Relaxed structures from a DFT study of Mo(PF3)3 adsorbed on Si-terminated Mo3Si(110)

They can include metastable forms and reference structures, such as a clean host or a free molecule. Learned potentials proposed many of the starting structures, and made any amorphous part.

A slab (F9Mo73P3Si36), relaxed in rev-vdW-DF2 with the first 48 atoms held:
121
Lattice="14.6733 0 0 -4.8911 13.8341 0 0 0 25" pbc="T T F"
Si 7.337 0 6
Si 3.261 1.153 6
Si -0.815 2.306 6
Si 9.782 3.459 6
Si 5.706 4.611 6
Si 1.63 5.764 6
Si -2.446 6.917 6
Si 8.152 8.07 6
Si 4.076 9.223 6
Si 0 10.376 6
Si -4.076 11.528 6
Si 6.522 12.681 6
Mo 0.815 0.288 6.865
Mo 9.782 0.865 6.865
Mo 7.337 2.594 6.865
Mo 1.63 3.17 6.865
Mo -0.815 4.9 6.865
Mo 8.152 5.476 6.865
Mo 5.706 7.205 6.865
Mo 0 7.782 6.865
Mo -2.446 9.511 6.865
Mo 6.521 10.087 6.865
Mo 4.076 11.817 6.865
Mo -1.63 12.393 6.865
Mo 5.299 0.576 7.729
Mo 12.635 0.576 7.729
Mo 4.484 2.882 7.729
Mo 11.82 2.882 7.729
Mo 3.668 5.188 7.729
Mo 11.005 5.188 7.729
Mo 2.853 7.493 7.729
Mo 10.19 7.493 7.729
Mo 2.038 9.799 7.729
Mo 9.375 9.799 7.729
Mo 1.223 12.105 7.729
Mo 8.559 12.105 7.729
Mo 8.152 0.288 8.594
Mo 2.446 0.865 8.594
Mo 0 2.594 8.594
Mo 8.967 3.17 8.594
Mo 6.522 4.9 8.594
Mo 0.815 5.476 8.594
Mo -1.63 7.205 8.594
Mo 7.337 7.782 8.594
Mo 4.891 9.511 8.594
Mo -0.815 10.087 8.594
Mo -3.261 11.817 8.594
Mo 5.706 12.393 8.594
Si 0.006 0.005 9.435
Si 10.579 1.147 9.434
Si 6.527 2.319 9.434
Si 2.43 3.452 9.437
Si -1.615 4.616 9.438
Si 8.947 5.758 9.436
Si 4.903 6.92 9.437
Si 0.798 8.065 9.436
Si -3.254 9.221 9.437
Si 7.327 10.373 9.445
Si 3.274 11.521 9.435
Si -0.836 12.675 9.45
Mo 4.162 1.453 10.345
Mo 12.945 1.981 10.312
Mo 10.69 3.781 10.313
Mo 4.788 4.285 10.317
Mo 2.539 6.087 10.322
Mo 11.313 6.594 10.312
Mo 9.06 8.381 10.318
Mo 3.156 8.899 10.317
Mo 0.889 10.709 10.345
Mo 9.694 11.208 10.34
Mo 7.425 13.012 10.316
Mo 1.575 13.525 10.269
Mo -2.062 10.929 11.148
Mo -2.887 13.26 11.149
Mo 1.208 1.726 11.154
Mo 8.561 1.732 11.155
Mo 0.413 4.041 11.163
Mo 7.739 4.033 11.159
Mo -0.4 6.34 11.162
Mo 6.921 6.337 11.164
Mo -1.236 8.64 11.155
Mo 6.105 8.642 11.161
Mo 5.294 10.951 11.16
Mo 4.488 13.259 11.157
Mo 11.33 1.419 12.105
Mo 5.782 2.035 12.088
Mo 3.191 3.686 12.115
Mo 12.287 4.344 12.108
Mo 9.703 6.019 12.104
Mo 4.138 6.651 12.116
Mo 1.539 8.362 12.114
Mo 10.675 8.939 12.111
Mo 8.074 10.635 12.087
Mo 2.515 11.275 12.088
Mo -0.043 12.954 12.08
Mo 9.032 13.592 12.111
Si 3.315 1.103 12.749
Si 13.768 2.303 12.671
Si 9.853 3.486 12.684
Si 5.621 4.575 12.688
Si 1.713 5.794 12.693
Si 12.155 6.862 12.67
Si 8.227 8.096 12.688
Si 3.989 9.198 12.688
Si 10.526 11.502 12.734
Si 6.601 12.709 12.688
Si 2.368 13.806 12.681
Si 0.009 10.449 12.751
Mo -1.949 12.283 13.912
F 11.368 9.184 14.694
F 9.716 13.83 14.692
P -2.31 10.373 15.183
P -3.433 13.54 15.181
P -0.355 12.851 15.514
F 5.118 0.487 15.648
F 1.769 1.218 15.56
F -1.114 9.4 15.571
F 1.026 12.081 15.649
F -2.929 10.471 16.633
F -3.848 13.08 16.633
F -0.781 12.7 17.038

A slab (F9Mo73P3Si36), relaxed in rev-vdW-DF2 with the first 48 atoms held:
121
Lattice="14.6733 0 0 -4.8911 13.8341 0 0 0 25" pbc="T T F"
Si 7.337 0 6
Si 3.261 1.153 6
Si -0.815 2.306 6
Si 9.782 3.459 6
Si 5.706 4.611 6
Si 1.63 5.764 6
Si -2.446 6.917 6
Si 8.152 8.07 6
Si 4.076 9.223 6
Si 0 10.376 6
Si -4.076 11.528 6
Si 6.522 12.681 6
Mo 0.815 0.288 6.865
Mo 9.782 0.865 6.865
Mo 7.337 2.594 6.865
Mo 1.63 3.17 6.865
Mo -0.815 4.9 6.865
Mo 8.152 5.476 6.865
Mo 5.706 7.205 6.865
Mo 0 7.782 6.865
Mo -2.446 9.511 6.865
Mo 6.521 10.087 6.865
Mo 4.076 11.817 6.865
Mo -1.63 12.393 6.865
Mo 5.299 0.576 7.729
Mo 12.635 0.576 7.729
Mo 4.484 2.882 7.729
Mo 11.82 2.882 7.729
Mo 3.668 5.188 7.729
Mo 11.005 5.188 7.729
Mo 2.853 7.493 7.729
Mo 10.19 7.493 7.729
Mo 2.038 9.799 7.729
Mo 9.375 9.799 7.729
Mo 1.223 12.105 7.729
Mo 8.559 12.105 7.729
Mo 8.152 0.288 8.594
Mo 2.446 0.865 8.594
Mo 0 2.594 8.594
Mo 8.967 3.17 8.594
Mo 6.522 4.9 8.594
Mo 0.815 5.476 8.594
Mo -1.63 7.205 8.594
Mo 7.337 7.782 8.594
Mo 4.891 9.511 8.594
Mo -0.815 10.087 8.594
Mo -3.261 11.817 8.594
Mo 5.706 12.393 8.594
Si 0.005 0.013 9.434
Si 10.582 1.146 9.437
Si 6.537 2.311 9.438
Si 2.425 3.452 9.436
Si -1.618 4.614 9.437
Si 8.95 5.76 9.436
Si 4.898 6.915 9.437
Si 0.806 8.067 9.445
Si -3.247 9.216 9.436
Si 7.316 10.369 9.45
Si 3.267 11.533 9.435
Si -0.834 12.675 9.434
Mo 4.169 1.474 10.313
Mo 12.94 1.979 10.317
Mo 10.69 3.781 10.322
Mo 4.792 4.288 10.312
Mo 2.539 6.075 10.318
Mo 11.308 6.594 10.317
Mo 9.04 8.403 10.345
Mo 3.172 8.902 10.34
Mo 0.904 10.707 10.316
Mo 9.727 11.219 10.269
Mo 7.423 12.982 10.345
Mo 1.533 13.509 10.312
Mo 6.089 8.624 11.148
Mo 5.265 10.954 11.149
Mo 1.218 1.727 11.159
Mo 8.565 1.735 11.163
Mo 0.399 4.031 11.164
Mo 7.752 4.034 11.161
Mo -0.416 6.336 11.161
Mo 6.916 6.334 11.155
Mo -1.227 8.645 11.16
Mo -2.034 10.954 11.158
Mo -2.852 13.26 11.156
Mo 4.469 13.254 11.154
Mo 11.343 1.38 12.114
Mo 5.766 2.038 12.108
Mo 3.181 3.713 12.104
Mo 12.29 4.345 12.116
Mo 9.691 6.056 12.114
Mo 4.154 6.633 12.111
Mo 1.553 8.33 12.088
Mo 10.667 8.969 12.088
Mo 8.109 10.648 12.079
Mo 2.51 11.286 12.111
Mo -0.083 12.947 12.105
Mo 9.043 13.563 12.088
Si 3.332 1.18 12.684
Si 13.773 2.269 12.688
Si 9.865 3.488 12.693
Si 5.633 4.556 12.67
Si 1.706 5.791 12.688
Si 12.141 6.893 12.688
Si 4.005 9.196 12.735
Si 0.079 10.403 12.688
Si 10.519 11.5 12.681
Si 6.577 12.63 12.75
Si 2.356 13.831 12.671
Si 8.159 8.143 12.75
Mo 6.203 9.975 13.912
F 4.848 6.875 14.689
F 3.2 11.529 14.697
P 5.839 8.066 15.184
P 4.724 11.237 15.183
P 7.801 10.539 15.512
F 7.032 7.095 15.583
F 9.177 9.761 15.649
F 8.391 12.005 15.644
F 5.041 12.748 15.561
F 5.21 8.167 16.629
F 4.311 10.78 16.637
F 7.375 10.393 17.038
